Relaxed structures from a DFT study of Ni substituting for Si at the coincidence interface of Si-terminated NiSi2(111) with Ti-terminated TiN(111)

They can include metastable forms and reference structures, such as a clean host or a free molecule. Learned potentials proposed many of the starting structures, and made any amorphous part.

A periodic cell (N36Ni36Si69Ti48), relaxed in r2SCAN with the first 45 atoms held:
189
Lattice="9.52 3.2978 0 -7.616 6.5957 0 0 0 25.4853" pbc="T T T"
N 3.16 1.16 19.832
N 0.298 1.735 19.925
N 5.089 3.35 19.925
N -3.524 4.99 19.925
N -2.553 2.259 19.969
N 7.909 2.808 19.999
N 2.236 3.923 19.963
N -0.642 4.45 19.999
N -6.387 5.575 19.963
N 4.115 6.116 19.999
N 1.256 6.656 20.042
N -1.602 7.174 19.963
Ti 4.713 1.685 20.968
Ti 1.928 2.243 20.968
Ti -4.779 6.147 20.968
Ti -0.06 0.109 21.111
Ti 3.859 4.474 21.111
Ti -1.936 5.493 21.111
Ti -0.968 2.774 21.222
Ti -3.791 3.374 21.222
Ti 6.621 3.927 21.222
Ti 0.981 4.978 21.207
Ti 2.846 7.258 21.207
Ti -0.061 7.733 21.207
Si 1.123 2.339 23.24
Si 5.199 2.334 23.24
Si -4.46 5.403 23.24
Si 2.999 5.609 23.225
Si -0.523 5.67 23.225
Si 1.291 8.69 23.225
Si -2.553 2.259 23.274
Ni 3.16 1.16 23.7
Ni -0.689 1.115 23.899
Ni -2.493 4.446 23.899
Ni 5.044 4.515 23.899
Ni 1.221 4.475 24.158
Ni 3.162 7.718 24.158
Ni -0.617 7.777 24.158
Si -0.659 3.339 24.746
Si 3.171 3.349 24.654
Si 6.956 3.378 24.746
Si -6.358 6.672 24.654
Si -2.567 6.651 24.654
Si 5.086 6.657 24.746
Si 1.256 6.656 24.872
Si 3.142 1.181 0.655
Si -0.667 1.171 0.765
Si -2.556 4.482 0.759
Si 5.049 4.487 0.764
Si 1.237 4.489 0.917
Si -0.662 7.779 0.913
Si 3.139 7.771 0.911
Ni -0.693 3.357 1.607
Ni 3.179 3.361 1.562
Ni 6.942 3.418 1.618
Ni -6.372 6.714 1.556
Ni -2.616 6.67 1.558
Ni 5.089 6.676 1.607
Ni 1.234 6.689 1.722
Si -2.571 2.288 2.443
Si 1.25 2.294 2.353
Si 5.051 2.271 2.378
Si -4.494 5.588 2.379
Si -0.701 5.577 2.373
Si 3.167 5.575 2.371
Si 1.241 8.914 2.398
Si -0.691 3.389 3.946
Si 3.157 3.393 3.916
Si -6.39 6.722 3.912
Si -2.619 6.695 3.915
Si 5.056 6.702 3.948
Si 6.933 3.421 3.964
Si 1.214 6.713 4.006
Ni 1.239 2.324 4.67
Ni 5.048 2.284 4.72
Ni -4.523 5.603 4.724
Ni -0.721 5.603 4.689
Ni 3.146 5.608 4.686
Ni 1.226 8.935 4.736
Ni -2.582 2.309 4.803
Si -0.641 1.233 5.539
Si 3.118 1.219 5.522
Si -2.608 4.533 5.531
Si 1.216 4.523 5.46
Si 5.011 4.49 5.512
Si -0.672 7.797 5.53
Si 3.108 7.801 5.542
Si 1.24 2.346 7.041
Si 3.094 5.622 7.048
Si -2.584 2.348 7.13
Si 4.996 2.308 7.095
Si -0.714 5.641 7.055
Si -4.534 5.653 7.093
Si 1.234 8.932 7.104
Ni 1.201 4.551 7.7
Ni 3.1 1.249 7.814
Ni 4.956 4.511 7.804
Ni -2.61 4.579 7.841
Ni -0.661 7.802 7.848
Ni -0.631 1.259 7.855
Ni 3.082 7.819 7.873
Si 6.919 3.45 8.485
Si 4.998 6.719 8.558
Si -0.611 3.516 8.671
Si -2.656 6.802 8.74
Si 2.947 3.405 8.842
Si 1.21 6.614 8.803
Si -6.32 6.77 8.789
Si 4.922 4.475 10.115
Si -2.673 4.559 10.134
Si -0.64 1.266 10.178
Ni 1.188 4.59 10.203
Si -0.689 7.856 10.177
Si 3.071 7.887 10.215
Ni 6.938 3.518 10.693
Ni 4.922 6.632 10.814
Ni -0.919 3.442 10.919
Ni -2.516 6.746 11.097
Ni 3.146 3.378 11.211
Ni -6.402 6.711 11.183
Ni 1.204 6.937 11.173
Si 0.985 2.541 11.583
Si -0.572 5.621 11.564
Si 2.974 5.589 11.569
Si 5.225 2.567 11.68
Si -4.376 5.343 11.678
Si 6.834 5.591 11.681
Si 1.059 9.086 11.726
Si 3.153 1.179 11.792
Ti 0.983 4.998 13.597
Ti -0.933 2.813 13.729
Ti -3.867 3.366 13.745
Ti 6.677 3.84 13.692
Ti 2.823 7.187 13.689
Ti 0.009 7.685 13.726
Ti 3.805 4.432 13.767
Ti -1.915 5.545 13.758
Ti 0.016 0.064 13.873
Ti 4.736 1.658 13.882
Ti 1.925 2.244 13.861
Ti -4.792 6.148 13.909
N -1.284 1.16 14.916
N 6.365 2.229 14.945
N 0.627 3.372 14.942
N -2.24 3.885 14.893
N 5.403 4.99 14.893
N 2.536 5.559 14.922
N -0.315 6.065 14.929
N 1.565 8.284 14.945
N 1.564 0.629 15.036
N 3.504 2.815 14.988
N -5.114 4.444 14.958
N -3.179 6.612 15.002
Ti -2.547 2.245 16.138
Ti -0.642 4.447 16.145
Ti 3.166 1.159 16.213
Ti 0.289 1.712 16.194
Ti 7.911 2.798 16.171
Ti 5.087 3.368 16.17
Ti 2.208 3.919 16.168
Ti -3.487 4.978 16.18
Ti -6.367 5.534 16.201
Ti 4.124 6.104 16.158
Ti 1.26 6.645 16.164
Ti -1.588 7.19 16.184
N 4.775 1.71 17.443
N 1.881 2.276 17.443
N 3.804 4.474 17.441
N 0.944 5.01 17.449
N -1.895 5.532 17.447
N -4.775 6.081 17.447
N -0.036 0.051 17.457
N -0.975 2.809 17.453
N -3.818 3.342 17.452
N 6.658 3.91 17.453
N 2.833 7.192 17.456
N -0.002 7.737 17.455
Ti 1.557 0.605 18.686
Ti -1.286 1.155 18.741
Ti 6.364 2.256 18.73
Ti 3.483 2.824 18.68
Ti 0.608 3.383 18.729
Ti -2.231 3.903 18.737
Ti -5.106 4.428 18.731
Ti 5.38 5.009 18.737
Ti -3.171 6.64 18.682
Ti 2.521 5.563 18.758
Ti -0.319 6.103 18.758
Ti 1.569 8.291 18.765

A periodic cell (N36Ni36Si69Ti48), relaxed in r2SCAN with the first 45 atoms held:
189
Lattice="9.52 3.2978 0 -7.616 6.5957 0 0 0 25.4853" pbc="T T T"
N 3.16 1.16 19.832
N 0.298 1.735 19.925
N 5.089 3.35 19.925
N -3.524 4.99 19.925
N -2.553 2.259 19.969
N 7.909 2.808 19.999
N 2.236 3.923 19.963
N -0.642 4.45 19.999
N -6.387 5.575 19.963
N 4.115 6.116 19.999
N 1.256 6.656 20.042
N -1.602 7.174 19.963
Ti 4.713 1.685 20.968
Ti 1.928 2.243 20.968
Ti -4.779 6.147 20.968
Ti -0.06 0.109 21.111
Ti 3.859 4.474 21.111
Ti -1.936 5.493 21.111
Ti -0.968 2.774 21.222
Ti -3.791 3.374 21.222
Ti 6.621 3.927 21.222
Ti 0.981 4.978 21.207
Ti 2.846 7.258 21.207
Ti -0.061 7.733 21.207
Si 1.123 2.339 23.24
Si 5.199 2.334 23.24
Si -4.46 5.403 23.24
Si 2.999 5.609 23.225
Si -0.523 5.67 23.225
Si 1.291 8.69 23.225
Si -2.553 2.259 23.274
Ni 3.16 1.16 23.7
Ni -0.689 1.115 23.899
Ni -2.493 4.446 23.899
Ni 5.044 4.515 23.899
Ni 1.221 4.475 24.158
Ni 3.162 7.718 24.158
Ni -0.617 7.777 24.158
Si -0.659 3.339 24.746
Si 3.171 3.349 24.654
Si 6.956 3.378 24.746
Si -6.358 6.672 24.654
Si -2.567 6.651 24.654
Si 5.086 6.657 24.746
Si 1.256 6.656 24.872
Si 3.156 1.179 0.658
Si -0.658 1.17 0.766
Si -2.553 4.476 0.763
Si 5.055 4.485 0.762
Si 1.248 4.485 0.913
Si -0.65 7.774 0.912
Si 3.145 7.777 0.911
Ni -0.682 3.356 1.604
Ni 3.191 3.359 1.56
Ni 6.95 3.413 1.611
Ni -6.358 6.722 1.569
Ni -2.597 6.66 1.562
Ni 5.082 6.673 1.608
Ni 1.248 6.681 1.715
Si -2.566 2.289 2.42
Si 1.263 2.304 2.366
Si 5.061 2.264 2.374
Si -4.479 5.586 2.378
Si -0.679 5.571 2.382
Si 3.17 5.567 2.389
Si 1.253 8.908 2.381
Si -0.673 3.392 3.941
Si 3.178 3.387 3.914
Si -6.363 6.732 3.924
Si -2.586 6.683 3.92
Si 5.052 6.701 3.949
Si 6.95 3.417 3.953
Si 1.24 6.704 3.999
Ni 1.261 2.346 4.694
Ni 5.07 2.272 4.715
Ni -4.492 5.6 4.72
Ni -0.675 5.594 4.707
Ni 3.146 5.591 4.726
Ni 1.248 8.926 4.702
Ni -2.579 2.317 4.758
Si -0.637 1.233 5.48
Si 3.138 1.213 5.524
Si -2.578 4.529 5.524
Si 1.229 4.517 5.549
Si 5.043 4.478 5.493
Si -0.639 7.792 5.522
Si 3.132 7.81 5.525
Si -2.571 2.338 7.081
Si 1.251 2.337 7.069
Si 5.042 2.29 7.086
Si -0.664 5.613 7.077
Si 3.115 5.603 7.077
Si -4.502 5.652 7.097
Si 1.266 8.945 7.068
Ni -0.653 1.245 7.721
Ni 3.116 1.223 7.817
Ni 5.001 4.49 7.78
Ni -2.549 4.565 7.827
Ni -0.631 7.8 7.834
Ni 3.12 7.822 7.844
Ni 1.223 4.54 7.893
Si 7.009 3.471 8.537
Si 5.06 6.722 8.491
Si -0.645 3.337 8.744
Si 3.094 3.339 8.749
Si 1.259 6.747 8.702
Si -2.633 6.801 8.739
Si -6.391 6.836 8.9
Si 4.95 4.486 10.078
Si -2.537 4.62 10.116
Ni -0.498 1.243 10.213
Si 1.237 4.63 10.235
Si -0.641 7.872 10.161
Si 3.237 7.854 10.174
Ni 6.867 3.466 10.738
Ni 5.153 6.639 10.709
Ni -0.711 3.696 11.041
Ni 3 3.485 11.117
Ni -2.502 6.826 11.094
Ni 1.349 6.865 11.068
Ni -6.234 6.486 11.406
Si -2.48 2.283 11.606
Si 0.895 2.252 11.64
Si 1.094 9.117 11.616
Si 5.12 2.69 11.736
Si -4.238 5.313 11.698
Si 3.285 5.697 11.668
Si -0.569 5.836 11.653
Si 3.18 1.248 11.799
Ti 0.948 5.016 13.648
Ti -0.927 2.814 13.734
Ti -3.866 3.349 13.677
Ti 6.668 3.855 13.686
Ti 2.801 7.22 13.719
Ti 0.002 7.709 13.704
Ti 0.017 0.085 13.832
Ti 3.782 4.413 13.813
Ti -1.928 5.546 13.761
Ti 4.739 1.653 13.899
Ti 1.924 2.248 13.879
Ti -4.795 6.143 13.899
N -1.289 1.166 14.912
N 6.364 2.241 14.943
N -2.248 3.883 14.888
N -5.111 4.44 14.936
N 5.391 4.988 14.884
N 2.522 5.566 14.931
N -0.319 6.079 14.943
N 1.555 8.305 14.941
N 1.56 0.628 15.031
N 3.509 2.799 15.015
N 0.625 3.378 14.953
N -3.183 6.607 15.009
Ti -2.556 2.25 16.126
Ti 3.162 1.156 16.218
Ti 0.286 1.712 16.195
Ti 7.912 2.801 16.16
Ti 5.085 3.367 16.181
Ti 2.208 3.923 16.183
Ti -0.645 4.447 16.154
Ti -3.495 4.972 16.175
Ti -6.37 5.54 16.195
Ti 4.12 6.108 16.151
Ti 1.262 6.649 16.17
Ti -1.587 7.191 16.181
N 4.773 1.709 17.445
N 1.878 2.275 17.447
N -3.82 3.342 17.449
N 3.803 4.477 17.445
N -1.9 5.532 17.446
N -4.777 6.078 17.447
N -0.037 0.051 17.454
N -0.98 2.81 17.451
N 6.659 3.913 17.451
N 0.94 5.014 17.453
N 2.832 7.196 17.456
N -0.004 7.743 17.455
Ti 1.556 0.604 18.686
Ti -1.287 1.156 18.738
Ti 6.364 2.258 18.731
Ti 3.483 2.824 18.683
Ti 0.606 3.383 18.731
Ti -2.232 3.903 18.737
Ti -5.106 4.428 18.73
Ti 5.379 5.01 18.736
Ti -3.172 6.64 18.683
Ti 2.52 5.565 18.76
Ti -0.32 6.104 18.759
Ti 1.568 8.294 18.765

A periodic cell (N36Ni36Si69Ti48), relaxed in r2SCAN with the first 45 atoms held:
189
Lattice="9.52 3.2978 0 -7.616 6.5957 0 0 0 25.4853" pbc="T T T"
N 3.16 1.16 19.832
N 0.298 1.735 19.925
N 5.089 3.35 19.925
N -3.524 4.99 19.925
N -2.553 2.259 19.969
N 7.909 2.808 19.999
N 2.236 3.923 19.963
N -0.642 4.45 19.999
N -6.387 5.575 19.963
N 4.115 6.116 19.999
N 1.256 6.656 20.042
N -1.602 7.174 19.963
Ti 4.713 1.685 20.968
Ti 1.928 2.243 20.968
Ti -4.779 6.147 20.968
Ti -0.06 0.109 21.111
Ti 3.859 4.474 21.111
Ti -1.936 5.493 21.111
Ti -0.968 2.774 21.222
Ti -3.791 3.374 21.222
Ti 6.621 3.927 21.222
Ti 0.981 4.978 21.207
Ti 2.846 7.258 21.207
Ti -0.061 7.733 21.207
Si 1.123 2.339 23.24
Si 5.199 2.334 23.24
Si -4.46 5.403 23.24
Si 2.999 5.609 23.225
Si -0.523 5.67 23.225
Si 1.291 8.69 23.225
Si -2.553 2.259 23.274
Ni 3.16 1.16 23.7
Ni -0.689 1.115 23.899
Ni -2.493 4.446 23.899
Ni 5.044 4.515 23.899
Ni 1.221 4.475 24.158
Ni 3.162 7.718 24.158
Ni -0.617 7.777 24.158
Si -0.659 3.339 24.746
Si 3.171 3.349 24.654
Si 6.956 3.378 24.746
Si -6.358 6.672 24.654
Si -2.567 6.651 24.654
Si 5.086 6.657 24.746
Si 1.256 6.656 24.872
Si 3.129 1.162 0.658
Si -0.682 1.156 0.764
Si -2.577 4.461 0.762
Si 5.029 4.467 0.762
Si 1.215 4.467 0.913
Si -0.682 7.757 0.911
Si 3.111 7.755 0.915
Ni -0.714 3.336 1.612
Ni 3.157 3.337 1.556
Ni 6.924 3.398 1.613
Ni -2.63 6.642 1.566
Ni -6.392 6.7 1.57
Ni 5.054 6.652 1.602
Ni 1.204 6.657 1.723
Si 5.028 2.246 2.366
Si -2.604 2.269 2.431
Si 1.227 2.279 2.366
Si -0.724 5.547 2.398
Si 3.135 5.546 2.375
Si -4.518 5.559 2.375
Si 1.216 8.882 2.39
Si 3.115 3.352 3.908
Si -2.654 6.647 3.922
Si -6.429 6.69 3.924
Si 4.996 6.663 3.939
Si -0.739 3.353 3.953
Si 6.896 3.383 3.954
Si 1.164 6.658 4.007
Ni 5.01 2.244 4.699
Ni 1.198 2.303 4.703
Ni -0.767 5.545 4.74
Ni -4.566 5.554 4.717
Ni 3.086 5.554 4.696
Ni 1.186 8.873 4.726
Ni 6.87 5.578 4.782
Si -0.711 1.186 5.466
Si 3.083 1.164 5.496
Si 4.957 4.441 5.502
Si 1.168 4.487 5.523
Si 3.069 7.746 5.537
Si -0.724 7.751 5.525
Si -2.678 4.485 5.567
Si 4.947 2.239 7.063
Si 1.172 2.288 7.061
Si -4.591 5.579 7.095
Si -0.805 5.577 7.107
Si 3.032 5.565 7.056
Si 6.822 5.593 7.104
Si 1.172 8.864 7.078
Ni -0.738 1.182 7.741
Ni 3.051 1.171 7.777
Ni 4.883 4.449 7.802
Ni 1.14 4.507 7.85
Ni -2.713 4.506 7.912
Ni 3.033 7.746 7.873
Ni -0.747 7.751 7.851
Si -0.784 3.376 8.528
Si 6.844 3.392 8.474
Si 2.993 3.272 8.74
Si -6.425 6.696 8.68
Si 1.144 6.692 8.713
Si 4.92 6.662 8.678
Si -2.752 6.73 8.828
Si -0.788 1.204 10.05
Si 4.819 4.413 10.109
Si 1.09 4.478 10.187
Si -0.79 7.795 10.2
Si 3.072 7.794 10.296
Si -2.832 4.57 10.383
Ni 6.826 3.464 10.69
Ni -0.868 3.419 10.755
Ni 4.864 6.462 10.968
Ni -6.646 6.669 10.954
Ni 2.885 3.342 11.119
Ni 1.1 6.717 11.069
Ni -2.564 6.809 11.241
Ni -4.621 5.41 11.614
Si 2.923 5.533 11.649
Si 0.773 2.242 11.712
Si 5.052 2.57 11.675
Si -0.73 5.512 11.678
Si 6.888 5.553 11.674
Si 0.968 8.977 11.67
Si 2.973 1.09 11.767
Ti -0.931 2.84 13.717
Ti -3.836 3.353 13.749
Ti 6.686 3.842 13.677
Ti 0.989 5.042 13.704
Ti 2.851 7.207 13.656
Ti 0.028 7.699 13.737
Ti 0.045 0.086 13.784
Ti 3.808 4.444 13.761
Ti -1.933 5.569 13.844
Ti -4.761 6.124 13.841
Ti 4.728 1.668 13.891
Ti 1.939 2.296 13.881
N -1.266 1.166 14.886
N 6.366 2.235 14.931
N -2.234 3.895 14.917
N -5.098 4.452 14.944
N 5.416 4.997 14.889
N 2.551 5.576 14.948
N 1.579 8.3 14.922
N 1.589 0.629 14.991
N 3.519 2.826 15.002
N 0.628 3.393 14.954
N -0.313 6.084 14.965
N -3.189 6.631 15.02
Ti -2.537 2.254 16.137
Ti 7.922 2.812 16.148
Ti 3.167 1.159 16.206
Ti 0.298 1.718 16.175
Ti 5.095 3.379 16.17
Ti 2.222 3.92 16.185
Ti -0.635 4.445 16.168
Ti -3.494 4.988 16.19
Ti -6.368 5.542 16.172
Ti 4.127 6.108 16.153
Ti 1.268 6.662 16.175
Ti -1.578 7.205 16.199
N -0.028 0.055 17.441
N 4.774 1.717 17.445
N 1.882 2.278 17.442
N 6.668 3.912 17.449
N 3.811 4.48 17.447
N -4.778 6.085 17.443
N -0.969 2.807 17.453
N -3.812 3.343 17.452
N 0.95 5.019 17.458
N -1.895 5.539 17.456
N 2.841 7.203 17.453
N 0.005 7.75 17.456
Ti 1.56 0.607 18.679
Ti -1.282 1.155 18.733
Ti 6.368 2.259 18.73
Ti 3.486 2.826 18.681
Ti 0.609 3.383 18.732
Ti -2.229 3.903 18.741
Ti -5.104 4.43 18.73
Ti 5.384 5.009 18.737
Ti -3.171 6.643 18.686
Ti 2.524 5.567 18.759
Ti -0.317 6.107 18.764
Ti 1.571 8.297 18.76

A periodic cell (N36Ni36Si69Ti48), relaxed in r2SCAN with the first 45 atoms held:
189
Lattice="9.52 3.2978 0 -7.616 6.5957 0 0 0 25.4853" pbc="T T T"
N 3.16 1.16 19.832
N 0.298 1.735 19.925
N 5.089 3.35 19.925
N -3.524 4.99 19.925
N -2.553 2.259 19.969
N 7.909 2.808 19.999
N 2.236 3.923 19.963
N -0.642 4.45 19.999
N -6.387 5.575 19.963
N 4.115 6.116 19.999
N 1.256 6.656 20.042
N -1.602 7.174 19.963
Ti 4.713 1.685 20.968
Ti 1.928 2.243 20.968
Ti -4.779 6.147 20.968
Ti -0.06 0.109 21.111
Ti 3.859 4.474 21.111
Ti -1.936 5.493 21.111
Ti -0.968 2.774 21.222
Ti -3.791 3.374 21.222
Ti 6.621 3.927 21.222
Ti 0.981 4.978 21.207
Ti 2.846 7.258 21.207
Ti -0.061 7.733 21.207
Si 1.123 2.339 23.24
Si 5.199 2.334 23.24
Si -4.46 5.403 23.24
Si 2.999 5.609 23.225
Si -0.523 5.67 23.225
Si 1.291 8.69 23.225
Si -2.553 2.259 23.274
Ni 3.16 1.16 23.7
Ni -0.689 1.115 23.899
Ni -2.493 4.446 23.899
Ni 5.044 4.515 23.899
Ni 1.221 4.475 24.158
Ni 3.162 7.718 24.158
Ni -0.617 7.777 24.158
Si -0.659 3.339 24.746
Si 3.171 3.349 24.654
Si 6.956 3.378 24.746
Si -6.358 6.672 24.654
Si -2.567 6.651 24.654
Si 5.086 6.657 24.746
Si 1.256 6.656 24.872
Si 3.159 1.16 0.653
Si -0.653 1.153 0.761
Si -2.544 4.458 0.76
Si 5.059 4.465 0.76
Si 1.254 4.463 0.91
Si -0.644 7.753 0.91
Si 3.154 7.753 0.911
Ni -0.673 3.332 1.607
Ni 3.193 3.331 1.56
Ni 6.957 3.393 1.607
Ni -2.593 6.64 1.561
Ni 5.098 6.649 1.606
Ni -6.355 6.7 1.561
Ni 1.256 6.656 1.712
Si 5.07 2.241 2.367
Si -2.553 2.259 2.426
Si 1.268 2.274 2.368
Si -0.673 5.546 2.375
Si 3.182 5.54 2.375
Si -4.476 5.56 2.367
Si 1.259 8.882 2.376
Si -0.658 3.347 3.943
Si 3.186 3.34 3.911
Si 6.963 3.372 3.944
Si -2.582 6.641 3.912
Si -6.359 6.689 3.913
Si 5.077 6.653 3.942
Si 1.255 6.656 3.991
Ni 5.084 2.229 4.707
Ni 1.27 2.292 4.708
Ni 3.174 5.542 4.699
Ni -4.493 5.553 4.707
Ni -0.669 5.551 4.699
Ni 1.26 8.875 4.699
Ni -2.554 2.26 4.776
Si -0.619 1.167 5.494
Si 3.159 1.16 5.505
Si 5.053 4.428 5.494
Si -2.574 4.481 5.495
Si 1.253 4.479 5.51
Si -0.631 7.747 5.509
Si 3.142 7.744 5.51
Si 5.053 2.226 7.073
Si -2.556 2.26 7.086
Si 1.285 2.27 7.074
Si 3.148 5.537 7.05
Si -4.484 5.58 7.073
Si -0.664 5.574 7.051
Si 1.275 8.858 7.051
Ni -0.608 1.143 7.796
Ni 3.156 1.16 7.802
Ni 5.022 4.429 7.796
Ni -2.561 4.506 7.798
Ni 1.252 4.495 7.835
Ni -0.62 7.739 7.834
Ni 3.127 7.737 7.834
Si -0.655 3.355 8.521
Si 6.962 3.364 8.519
Si 5.067 6.657 8.521
Si 1.252 6.658 8.712
Si 3.124 3.288 8.753
Si -6.287 6.665 8.752
Si -2.602 6.721 8.755
Si -0.619 1.114 10.125
Si -2.533 4.509 10.127
Si 5.004 4.453 10.126
Si 1.232 4.472 10.189
Si 3.155 7.731 10.188
Si -0.629 7.767 10.188
Ni -0.689 3.325 10.752
Ni 6.953 3.409 10.751
Ni 5.109 6.641 10.753
Ni 3.06 3.493 11.093
Ni -6.432 6.507 11.092
Ni -2.39 6.673 11.095
Ni 1.253 6.659 11.088
Si 1.032 2.174 11.656
Si -2.555 2.261 11.651
Si 5.096 2.495 11.655
Si -4.277 5.411 11.653
Si -0.62 5.434 11.68
Si 3.249 5.646 11.681
Si 1.129 8.894 11.68
Ni 3.157 1.161 11.792
Ti -0.932 2.848 13.684
Ti -3.874 3.369 13.684
Ti 6.665 3.858 13.684
Ti 0.983 5.044 13.705
Ti 2.788 7.227 13.709
Ti -0.006 7.698 13.706
Ti 0.008 0.079 13.817
Ti 3.797 4.429 13.818
Ti -1.945 5.568 13.817
Ti 4.733 1.669 13.901
Ti 1.931 2.269 13.901
Ti -4.803 6.139 13.902
N -1.287 1.178 14.888
N 6.349 2.239 14.939
N 0.629 3.383 14.94
N -2.25 3.896 14.889
N -5.118 4.453 14.94
N 5.397 5.001 14.889
N 1.551 0.635 15.014
N 3.508 2.814 15.013
N 2.537 5.575 14.953
N -0.323 6.086 14.952
N -3.199 6.626 15.014
N 1.55 8.307 14.952
Ti -2.553 2.259 16.118
Ti 3.159 1.16 16.212
Ti 0.28 1.716 16.187
Ti 7.906 2.81 16.155
Ti 5.08 3.375 16.187
Ti 2.214 3.923 16.198
Ti -0.645 4.446 16.155
Ti -3.499 4.985 16.186
Ti -6.377 5.556 16.198
Ti 4.119 6.117 16.156
Ti 1.255 6.656 16.181
Ti -1.591 7.193 16.198
N 4.771 1.715 17.45
N 1.873 2.278 17.449
N -4.782 6.082 17.449
N -0.042 0.056 17.453
N -0.98 2.813 17.45
N -3.819 3.345 17.45
N 6.66 3.918 17.45
N 3.803 4.484 17.452
N 0.939 5.018 17.458
N -1.9 5.536 17.452
N 2.832 7.202 17.459
N -0.005 7.749 17.459
Ti 1.556 0.607 18.685
Ti -1.286 1.159 18.734
Ti 6.365 2.26 18.733
Ti 3.482 2.825 18.685
Ti 0.605 3.385 18.733
Ti -2.233 3.905 18.734
Ti -5.107 4.429 18.733
Ti 5.381 5.011 18.735
Ti -3.175 6.643 18.685
Ti 2.521 5.566 18.762
Ti -0.321 6.106 18.762
Ti 1.567 8.297 18.762
